Relaxed point defects in Ni2GeSi (P21/m)

Each is one defect in a periodic cell, named by the atoms that it adds and removes. Nearby atoms may have rearranged, and its site needn't be the most stable one. Unless it was free, the lattice is the bulk crystal's, which may come from another functional.

One interstitial Ne atom (Ge16NeNi32Si16), relaxed in r2SCAN with the lattice free:
65
Lattice="-5.2254 6.8194 -5.7747 -5.2397 -6.8394 5.7465 -5.2145 6.85 5.7822" pbc="T T T"
Ge -6.84 4.262 -2.321
Ge -6.863 7.748 -2.344
Ni -5.207 2.596 -1.702
Ni -5.255 6.037 -1.697
Ni -7.947 2.491 -1.138
Ni -7.893 6.013 -1.054
Ni -2.66 2.656 -1.01
Ni -7.906 9.437 -1.029
Si -4.032 0.915 -0.474
Si -9.475 4.28 -0.483
Si -9.488 7.722 -0.534
Si -9.584 0.897 -0.417
Si -6.336 1.083 -0.352
Si -4.251 4.378 -0.414
Si -9.483 11.169 -0.445
Si -6.194 6.01 0.461
Ni -7.938 0.777 1.107
Ni -2.516 0.898 1.122
Ne -6.203 2.931 1.105
Ni -7.953 4.581 1.117
Ni -7.808 7.704 1.056
Ni -10.407 7.753 1.597
Ni -5.192 0.587 1.68
Ni -10.477 0.881 1.726
Ni -10.492 4.333 1.695
Ni -10.456 11.107 1.728
Ni -5.025 4.646 1.863
Ge -8.838 2.651 2.314
Ge -8.884 -0.904 2.4
Ge -3.521 -0.89 2.405
Ge -3.62 2.615 2.38
Ge -8.818 9.403 2.413
Ge -8.909 6.102 2.486
Ge -12.098 7.755 3.102
Ge -6.871 -2.524 3.404
Ge -6.814 0.897 3.358
Ge -12.083 4.296 3.397
Ge -6.837 4.403 3.376
Ge -6.849 7.74 3.425
Ni -5.22 -0.851 4.028
Ni -10.442 2.6 4.046
Ni -5.233 2.677 4.047
Ni -5.255 -4.242 4.067
Ni -5.2 6.079 4.129
Ni -10.511 6.075 4.164
Ni -7.905 -0.799 4.697
Ni -7.875 2.62 4.673
Ni -13.08 6.066 4.736
Ni -7.888 6.001 4.776
Si -9.511 0.901 5.271
Si -9.481 4.286 5.32
Si -6.171 -0.812 6.158
Si -11.428 2.558 6.209
Si -6.172 2.642 6.165
Si -6.203 -4.208 6.25
Si -11.467 5.746 6.33
Si -6.175 6.014 6.282
Ni -7.776 0.931 6.697
Ni -7.774 -2.484 6.83
Ni -13.062 4.229 6.828
Ni -7.772 4.27 6.823
Ni -10.471 0.867 7.46
Ni -10.428 4.225 7.536
Ge -8.846 2.576 8.126
Ge -8.736 -0.699 8.194
